Relaxed structures from a DFT study of I in place of one Al atom 4.7 Å below the Al-terminated θ-CuAl2(001) surface

They can include metastable forms, forms that only their symmetry keeps from distorting, and reference structures, such as a clean host or a free molecule. Many lattices were held, and may come from another functional. Learned potentials proposed many of the starting structures, and made any amorphous part.

A slab (47 Al, 20 Cu and 1 I atoms), relaxed in rev-vdW-DF2 with the first 24 atoms held:
68
Lattice="8.5418 0 0 0 8.5418 0 0 0 25.7" pbc="T T F"
Al 2.135 0.783 5.5
Al 5.054 2.135 5.5
Al 7.758 2.135 5.5
Al 2.135 3.488 5.5
Al 6.406 5.054 5.5
Al 0.783 6.406 5.5
Al 3.488 6.406 5.5
Al 6.406 7.758 5.5
Cu 0 0 6.717
Cu 4.271 0 6.717
Cu 0 4.271 6.717
Cu 4.271 4.271 6.717
Al 6.406 0.783 7.934
Al 0.783 2.135 7.934
Al 3.488 2.135 7.934
Al 6.406 3.488 7.934
Al 2.135 5.054 7.934
Al 5.054 6.406 7.934
Al 7.758 6.406 7.934
Al 2.135 7.758 7.934
Cu 0 0 9.15
Cu 4.271 0 9.15
Cu 0 4.271 9.15
Cu 4.271 4.271 9.15
Al 6.404 5.059 10.341
Al 2.137 0.781 10.356
Al 5.038 2.135 10.366
Al 7.758 2.133 10.36
Al 2.139 3.494 10.35
Al 0.772 6.411 10.36
Al 3.495 6.41 10.354
Al 6.406 7.767 10.352
Cu 0.002 0 11.562
Cu 4.279 4.275 11.562
Cu 8.539 4.274 11.553
Cu 4.277 8.541 11.568
Al 0.798 2.131 12.741
Al 2.153 5.061 12.729
Al 6.41 0.767 12.784
Al 3.516 2.136 12.761
Al 6.408 3.503 12.775
Al 5.039 6.415 12.785
Al 7.724 6.414 12.777
Al 2.154 7.768 12.758
Cu 4.281 0.003 14.011
Cu 0.002 4.286 13.95
Cu 4.28 4.286 13.99
Cu -0.001 8.531 13.985
Al 0.959 6.409 15.022
Al 7.795 2.146 15.122
Al 5.096 2.15 15.13
Al 2.154 3.477 15.113
Al 2.144 0.788 15.152
Al 6.423 5.074 15.22
Al 6.416 7.743 15.244
Al 3.72 6.421 15.345
Cu 0.061 4.3 16.385
Cu 0.025 0.008 16.467
Cu 4.314 0.096 16.499
Cu 4.32 4.209 16.454
Al 6.457 1.017 17.412
Al 2.202 5.063 17.427
Al 8.03 6.41 17.432
Al 2.189 7.715 17.436
Al 0.737 2.176 17.497
Al 3.391 2.165 17.48
Al 6.487 3.642 17.58
I 6.593 5.804 19.589

A slab (47 Al, 20 Cu and 1 I atoms), relaxed in rev-vdW-DF2 with the first 24 atoms held:
68
Lattice="8.5418 0 0 0 8.5418 0 0 0 25.7" pbc="T T F"
Al 2.135 0.783 5.5
Al 5.054 2.135 5.5
Al 7.758 2.135 5.5
Al 2.135 3.488 5.5
Al 6.406 5.054 5.5
Al 0.783 6.406 5.5
Al 3.488 6.406 5.5
Al 6.406 7.758 5.5
Cu 0 0 6.717
Cu 4.271 0 6.717
Cu 0 4.271 6.717
Cu 4.271 4.271 6.717
Al 6.406 0.783 7.934
Al 0.783 2.135 7.934
Al 3.488 2.135 7.934
Al 6.406 3.488 7.934
Al 2.135 5.054 7.934
Al 5.054 6.406 7.934
Al 7.758 6.406 7.934
Al 2.135 7.758 7.934
Cu 0 0 9.15
Cu 4.271 0 9.15
Cu 0 4.271 9.15
Cu 4.271 4.271 9.15
Al 2.14 3.494 10.348
Al 6.404 5.055 10.341
Al 6.406 7.763 10.349
Al 2.139 0.78 10.356
Al 5.038 2.135 10.364
Al 7.759 2.133 10.359
Al 0.774 6.411 10.358
Al 3.497 6.409 10.357
Cu 0.004 -0.001 11.561
Cu 0 4.274 11.552
Cu 4.281 4.275 11.563
Cu 4.279 8.541 11.568
Al 0.803 2.13 12.738
Al 2.157 5.062 12.727
Al 6.414 0.763 12.787
Al 3.522 2.135 12.763
Al 6.411 3.502 12.774
Al 5.041 6.415 12.789
Al 7.725 6.414 12.778
Al 2.158 7.769 12.756
Cu 0.009 4.286 13.947
Cu 4.286 0.003 14.014
Cu 4.285 4.286 13.992
Cu 0.006 8.531 13.983
Al 0.967 6.412 15.017
Al 2.149 0.789 15.149
Al 7.802 2.148 15.118
Al 5.103 2.152 15.131
Al 2.16 3.475 15.11
Al 6.433 5.072 15.222
Al 6.427 7.74 15.249
Al 3.737 6.423 15.354
Cu 0.07 4.303 16.379
Cu 0.032 0.01 16.467
Cu 4.325 0.101 16.503
Cu 4.332 4.209 16.458
Al 6.469 1.027 17.41
Al 2.214 5.067 17.423
Al 2.205 7.726 17.436
Al 0.734 2.182 17.496
Al 3.388 2.168 17.478
Al 8.106 6.41 17.463
Al 6.5 3.653 17.587
I 6.621 5.795 19.59

A slab (47 Al, 20 Cu and 1 I atoms), relaxed in rev-vdW-DF2 with the first 24 atoms held:
68
Lattice="8.5418 0 0 0 8.5418 0 0 0 25.7" pbc="T T F"
Al 2.135 0.783 5.5
Al 5.054 2.135 5.5
Al 7.758 2.135 5.5
Al 2.135 3.488 5.5
Al 6.406 5.054 5.5
Al 0.783 6.406 5.5
Al 3.488 6.406 5.5
Al 6.406 7.758 5.5
Cu 0 0 6.717
Cu 4.271 0 6.717
Cu 0 4.271 6.717
Cu 4.271 4.271 6.717
Al 6.406 0.783 7.934
Al 0.783 2.135 7.934
Al 3.488 2.135 7.934
Al 6.406 3.488 7.934
Al 2.135 5.054 7.934
Al 5.054 6.406 7.934
Al 7.758 6.406 7.934
Al 2.135 7.758 7.934
Cu 0 0 9.15
Cu 4.271 0 9.15
Cu 0 4.271 9.15
Cu 4.271 4.271 9.15
Al 2.128 0.776 10.35
Al 6.409 7.753 10.339
Al 5.054 2.136 10.356
Al 7.774 2.134 10.366
Al 2.131 3.49 10.353
Al 6.407 5.045 10.35
Al 0.77 6.402 10.357
Al 3.494 6.401 10.354
Cu 4.271 8.537 11.55
Cu 4.266 4.268 11.56
Cu 8.533 4.269 11.571
Cu 8.53 8.535 11.565
Al 3.468 2.137 12.734
Al 2.115 7.746 12.725
Al 6.404 0.764 12.777
Al 0.745 2.131 12.768
Al 6.4 3.503 12.788
Al 2.113 5.04 12.756
Al 5.09 6.394 12.773
Al 7.774 6.394 12.793
Cu 4.265 8.52 13.943
Cu 4.266 4.276 13.98
Cu 8.526 4.262 14.017
Cu 8.531 8.521 13.996
Al 3.299 6.395 15.012
Al 2.115 0.788 15.106
Al 5.012 2.118 15.11
Al 7.711 2.112 15.138
Al 2.124 3.474 15.146
Al 6.383 7.73 15.221
Al 6.383 5.066 15.252
Al 0.524 6.383 15.362
Cu 4.198 8.498 16.373
Cu 8.476 0.059 16.466
Cu 8.484 4.158 16.506
Cu 4.236 4.258 16.462
Al 6.339 3.241 17.407
Al 2.062 5.081 17.432
Al 2.052 7.739 17.42
Al 0.912 2.097 17.471
Al 3.566 2.08 17.503
Al 4.68 6.399 17.473
Al 6.302 0.611 17.583
I 6.171 7.006 19.597

A slab (47 Al, 20 Cu and 1 I atoms), relaxed in rev-vdW-DF2 with the first 24 atoms held:
68
Lattice="8.5418 0 0 0 8.5418 0 0 0 25.7" pbc="T T F"
Al 2.135 0.783 5.5
Al 5.054 2.135 5.5
Al 7.758 2.135 5.5
Al 2.135 3.488 5.5
Al 6.406 5.054 5.5
Al 0.783 6.406 5.5
Al 3.488 6.406 5.5
Al 6.406 7.758 5.5
Cu 0 0 6.717
Cu 4.271 0 6.717
Cu 0 4.271 6.717
Cu 4.271 4.271 6.717
Al 6.406 0.783 7.934
Al 0.783 2.135 7.934
Al 3.488 2.135 7.934
Al 6.406 3.488 7.934
Al 2.135 5.054 7.934
Al 5.054 6.406 7.934
Al 7.758 6.406 7.934
Al 2.135 7.758 7.934
Cu 0 0 9.15
Cu 4.271 0 9.15
Cu 0 4.271 9.15
Cu 4.271 4.271 9.15
Al 6.411 7.754 10.339
Al 2.133 0.776 10.351
Al 5.056 2.137 10.358
Al 7.775 2.135 10.366
Al 2.134 3.489 10.356
Al 6.409 5.046 10.351
Al 0.775 6.402 10.354
Al 3.499 6.401 10.36
Cu 4.272 4.269 11.561
Cu 8.539 4.269 11.568
Cu 4.276 8.537 11.552
Cu 8.536 8.535 11.563
Al 3.475 2.138 12.74
Al 2.122 7.747 12.728
Al 6.41 0.762 12.774
Al 0.756 2.132 12.762
Al 6.406 3.5 12.783
Al 2.12 5.042 12.756
Al 5.095 6.396 12.776
Al 7.779 6.396 12.789
Cu 4.273 8.523 13.948
Cu 4.276 4.278 13.982
Cu 8.535 4.265 14.012
Cu 8.538 8.523 13.992
Al 3.317 6.398 15.022
Al 2.122 0.792 15.112
Al 5.022 2.12 15.117
Al 7.721 2.116 15.132
Al 2.132 3.48 15.148
Al 6.397 5.069 15.242
Al 6.394 7.736 15.223
Al 0.554 6.387 15.35
Cu 4.212 8.507 16.381
Cu 8.495 0.059 16.458
Cu 8.499 4.17 16.499
Cu 4.25 4.259 16.464
Al 6.357 3.248 17.409
Al 2.082 5.084 17.437
Al 4.763 6.399 17.44
Al 2.071 7.739 17.423
Al 0.892 2.106 17.475
Al 3.547 2.089 17.496
Al 6.326 0.621 17.583
I 6.209 7.007 19.59

A slab (47 Al, 20 Cu and 1 I atoms), relaxed in rev-vdW-DF2 with the first 24 atoms held:
68
Lattice="8.5418 0 0 0 8.5418 0 0 0 25.7" pbc="T T F"
Al 2.135 0.783 5.5
Al 5.054 2.135 5.5
Al 7.758 2.135 5.5
Al 2.135 3.488 5.5
Al 6.406 5.054 5.5
Al 0.783 6.406 5.5
Al 3.488 6.406 5.5
Al 6.406 7.758 5.5
Cu 0 0 6.717
Cu 4.271 0 6.717
Cu 0 4.271 6.717
Cu 4.271 4.271 6.717
Al 6.406 0.783 7.934
Al 0.783 2.135 7.934
Al 3.488 2.135 7.934
Al 6.406 3.488 7.934
Al 2.135 5.054 7.934
Al 5.054 6.406 7.934
Al 7.758 6.406 7.934
Al 2.135 7.758 7.934
Cu 0 0 9.15
Cu 4.271 0 9.15
Cu 0 4.271 9.15
Cu 4.271 4.271 9.15
Al 6.407 5.058 10.34
Al 6.406 7.766 10.35
Al 2.131 0.782 10.354
Al 5.054 2.134 10.36
Al 7.773 2.136 10.365
Al 2.128 3.495 10.351
Al 0.77 6.411 10.357
Al 3.495 6.411 10.356
Cu 4.265 0.001 11.56
Cu 8.532 0.001 11.57
Cu 4.269 4.275 11.552
Cu 8.529 4.277 11.565
Al 3.466 2.133 12.737
Al 2.113 5.065 12.728
Al 6.399 0.769 12.785
Al 0.748 2.139 12.766
Al 6.401 3.507 12.777
Al 5.088 6.417 12.776
Al 7.772 6.417 12.794
Al 2.112 7.771 12.755
Cu 4.262 4.291 13.947
Cu 8.527 0.007 14.016
Cu 8.528 4.291 13.997
Cu 4.266 8.535 13.979
Al 3.303 6.418 15.018
Al 2.123 0.796 15.144
Al 5.009 2.154 15.115
Al 7.707 2.158 15.135
Al 2.112 3.482 15.114
Al 6.381 5.079 15.222
Al 6.386 7.746 15.25
Al 0.532 6.429 15.361
Cu 4.196 4.314 16.379
Cu 4.24 0.014 16.459
Cu 8.484 0.111 16.505
Cu 8.478 4.211 16.467
Al 6.34 1.031 17.41
Al 2.051 5.084 17.421
Al 2.069 7.747 17.439
Al 0.901 2.17 17.475
Al 3.556 2.186 17.502
Al 4.694 6.418 17.47
Al 6.301 3.661 17.586
I 6.193 5.817 19.588

A slab (47 Al, 20 Cu and 1 I atoms), relaxed in rev-vdW-DF2 with the first 24 atoms held:
68
Lattice="8.5418 0 0 0 8.5418 0 0 0 25.7" pbc="T T F"
Al 2.135 0.783 5.5
Al 5.054 2.135 5.5
Al 7.758 2.135 5.5
Al 2.135 3.488 5.5
Al 6.406 5.054 5.5
Al 0.783 6.406 5.5
Al 3.488 6.406 5.5
Al 6.406 7.758 5.5
Cu 0 0 6.717
Cu 4.271 0 6.717
Cu 0 4.271 6.717
Cu 4.271 4.271 6.717
Al 6.406 0.783 7.934
Al 0.783 2.135 7.934
Al 3.488 2.135 7.934
Al 6.406 3.488 7.934
Al 2.135 5.054 7.934
Al 5.054 6.406 7.934
Al 7.758 6.406 7.934
Al 2.135 7.758 7.934
Cu 0 0 9.15
Cu 4.271 0 9.15
Cu 0 4.271 9.15
Cu 4.271 4.271 9.15
Al 6.394 5.014 10.289
Al 0.889 6.406 10.252
Al 6.394 7.799 10.289
Al 2.171 0.776 10.385
Al 5.038 2.135 10.39
Al 7.754 2.135 10.353
Al 2.171 3.492 10.384
Al 3.563 6.406 10.357
Cu 4.314 0.005 11.614
Cu 0.051 0.083 11.586
Cu 0.051 4.188 11.585
Cu 4.315 4.266 11.614
Al 6.41 0.827 12.834
Al 0.866 2.135 12.809
Al 6.41 3.443 12.835
Al 2.192 5.015 12.842
Al 2.191 7.795 12.844
Al 3.569 2.136 12.851
Al 4.736 6.407 12.854
I 7.591 6.406 12.885
Cu 4.346 0.006 14.115
Cu 0.1 0.101 14.108
Cu 0.1 4.172 14.106
Cu 4.347 4.268 14.115
Al 2.227 0.777 15.317
Al 5.092 2.137 15.342
Al 7.789 2.137 15.301
Al 2.228 3.498 15.316
Al 6.417 4.995 15.409
Al 0.986 6.408 15.367
Al 3.663 6.408 15.391
Al 6.418 7.823 15.41
Cu 0.082 4.303 16.588
Cu 0.082 8.513 16.59
Cu 4.348 0.032 16.697
Cu 4.348 4.244 16.696
Al 7.751 6.408 17.528
Al 6.522 0.836 17.633
Al 0.818 2.137 17.552
Al 3.436 2.139 17.607
Al 6.523 3.449 17.637
Al 2.225 5.076 17.62
Al 2.226 7.734 17.618
Al 5.109 6.409 17.707
